Relaxed surfaces of LuNi2B2C (I4/mmm)

Miller indices refer to the conventional cell with roughly a = 3.5 Å, c = 10.5 Å. A slab's termination, or an adsorbate's site, needn't be the most stable one. Unless it was free, the lattice is the bulk crystal's, which may come from another functional.

A (112) slab (10 B, 5 C, 5 Lu and 10 Ni atoms), relaxed in r2SCAN:
30
Lattice="4.864 0 0 0 5.8088 0 0 0 25.3204" pbc="T T F"
B 0 3.427 7.793
C 0 4.837 8.137
Ni 1.215 1.964 8.301
Ni 3.649 1.964 8.301
Lu 2.432 4.762 8.276
B 0 0.381 8.775
B 2.432 2.451 9.784
Ni 1.215 0.844 10.438
Ni 3.649 0.844 10.438
Lu 0 3.779 10.471
C 2.432 3.781 10.468
B 2.432 5.138 11.078
B 0 1.403 12.016
C 0 2.754 12.66
Lu 2.432 2.754 12.66
Ni 1.214 5.659 12.66
Ni 3.65 5.659 12.66
B 0 4.106 13.305
B 2.432 0.371 14.242
Lu 0 1.73 14.85
C 2.432 1.727 14.852
Ni 1.215 4.664 14.882
Ni 3.649 4.664 14.882
B 2.432 3.058 15.537
B 0 5.128 16.545
Lu 2.432 0.746 17.045
Ni 1.215 3.544 17.019
Ni 3.649 3.544 17.019
C 0 0.671 17.183
B 0 2.082 17.528

A (110) slab (20 B, 10 C, 10 Lu and 20 Ni atoms), relaxed in r2SCAN:
60
Lattice="4.864 0 0 0 10.5504 0 0 0 27.3999" pbc="T T F"
Ni 1.216 2.638 7.75
Ni 3.648 2.638 7.75
C 0 5.307 8.7
C 2.432 10.518 8.7
B 2.432 1.459 8.82
B 0 3.816 8.82
Lu 0 0.066 8.871
Lu 2.432 5.209 8.871
B 0 6.713 9.031
B 2.432 9.112 9.031
Ni 1.216 7.913 9.983
Ni 3.648 7.913 9.983
Ni 1.216 2.638 10.098
Ni 3.648 2.638 10.098
C 0 0.006 11.249
C 2.432 5.269 11.249
B 2.432 6.759 11.198
B 0 9.067 11.198
Lu 2.432 0.071 11.269
B 0 1.499 11.306
B 2.432 3.776 11.306
Lu 0 5.205 11.269
Ni 1.216 7.913 12.442
Ni 3.648 7.913 12.442
Ni 1.216 2.638 12.534
Ni 3.648 2.638 12.534
B 0 6.761 13.646
B 2.432 9.064 13.646
Lu 0 0 13.7
C 2.432 0 13.7
C 0 5.275 13.7
Lu 2.432 5.275 13.7
B 2.432 1.486 13.754
B 0 3.789 13.754
Ni 1.216 7.913 14.866
Ni 3.648 7.913 14.866
Ni 1.216 2.638 14.958
Ni 3.648 2.638 14.958
Lu 0 5.346 16.131
B 2.432 6.775 16.094
B 0 9.051 16.094
Lu 2.432 10.48 16.131
B 0 1.484 16.202
B 2.432 3.792 16.202
C 2.432 5.281 16.151
C 0 10.544 16.151
Ni 1.216 7.913 17.302
Ni 3.648 7.913 17.302
Ni 1.216 2.638 17.417
Ni 3.648 2.638 17.417
B 2.432 1.438 18.369
B 0 3.837 18.369
Lu 2.432 5.341 18.529
Lu 0 10.484 18.529
B 0 6.734 18.58
B 2.432 9.091 18.58
C 2.432 0.032 18.7
C 0 5.243 18.7
Ni 1.216 7.913 19.65
Ni 3.648 7.913 19.65

A (213) slab (32 B, 16 C, 16 Lu and 32 Ni atoms), relaxed in r2SCAN:
96
Lattice="7.6906 0 0 -1.5381 11.5153 0 0 0 26.5138" pbc="T T F"
Lu -1.343 11.423 7.844
B 2.262 1.592 7.938
B 1.639 7.367 7.905
Ni 0.837 2.874 8.133
C 1.646 5.974 8.228
Ni 0.07 8.602 8.185
C 2.392 0.176 8.283
Ni 3.129 3.22 8.741
Ni 2.382 8.984 8.703
B 1.615 4.633 8.857
B 0.85 10.31 8.88
Lu 4.554 0.59 9.134
B 6.923 2.295 9.099
Lu 3.863 6.359 9.075
B 6.11 8.07 9.235
Ni 5.42 3.568 9.44
Ni 4.648 9.388 9.393
C 6.894 0.929 9.7
C 6.122 6.676 9.685
Ni 0.022 4.014 10.078
Ni -0.761 9.75 10.103
B 6.139 5.311 10.276
B 5.37 11.077 10.31
Lu 0.734 6.92 10.369
Lu 1.534 1.275 10.488
B 3.898 2.866 10.519
B 3.12 8.62 10.495
Ni 2.334 4.274 10.78
Ni 1.566 10.01 10.797
C 3.076 7.278 11.148
C 3.838 1.524 11.19
Ni 4.623 4.578 11.494
Ni 3.86 10.323 11.501
B 3.086 5.917 11.743
B 3.849 0.145 11.751
Lu 6.151 1.88 11.846
B 0.771 3.558 11.93
Lu 5.389 7.589 11.86
B 0.011 9.29 11.942
Ni 6.91 4.899 12.191
Ni 6.15 10.656 12.2
C 0.758 2.186 12.537
C -0.008 7.923 12.533
Ni 1.534 5.204 12.894
Ni 0.761 10.958 12.902
B 0.76 0.817 13.144
B -0.004 6.563 13.145
Lu 2.3 8.195 13.23
Lu 3.083 2.493 13.283
B 5.387 4.126 13.369
B 4.623 9.872 13.37
Ni 3.85 5.485 13.619
Ni 3.084 11.245 13.611
C 5.391 2.766 13.981
C 4.625 8.502 13.976
Ni 6.924 0.032 14.314
Ni 6.164 5.789 14.322
B 5.373 1.399 14.572
B 4.613 7.13 14.584
Lu -0.005 3.1 14.654
Lu -0.767 8.809 14.668
B 2.297 4.771 14.771
B 1.534 10.544 14.763
Ni 1.523 0.365 15.013
Ni 0.761 6.11 15.02
C 1.546 9.164 15.324
C 2.307 3.411 15.366
Ni 3.817 0.679 15.716
Ni 3.05 6.415 15.734
B 2.264 2.068 16.019
B 1.485 7.822 15.995
Lu 3.85 9.413 16.026
Lu 4.649 3.769 16.145
B 6.935 5.378 16.238
B 6.166 11.126 16.203
Ni 6.145 0.938 16.411
Ni 5.361 6.675 16.436
C 6.952 4.013 16.829
C 6.18 9.759 16.814
Ni 0.735 1.301 17.121
Ni -0.036 7.121 17.074
B 6.964 2.619 17.279
Lu 1.521 4.329 17.439
B 6.151 8.393 17.415
Lu 0.829 10.098 17.38
B 4.534 0.379 17.634
B 3.768 6.056 17.657
Ni 3.001 1.704 17.811
Ni 2.255 7.468 17.773
C 2.991 10.512 18.231
Ni 5.313 2.086 18.328
C 3.737 4.715 18.286
Ni 4.546 7.815 18.381
B 3.744 3.321 18.608
B 3.122 9.096 18.576
Lu 5.188 10.781 18.67
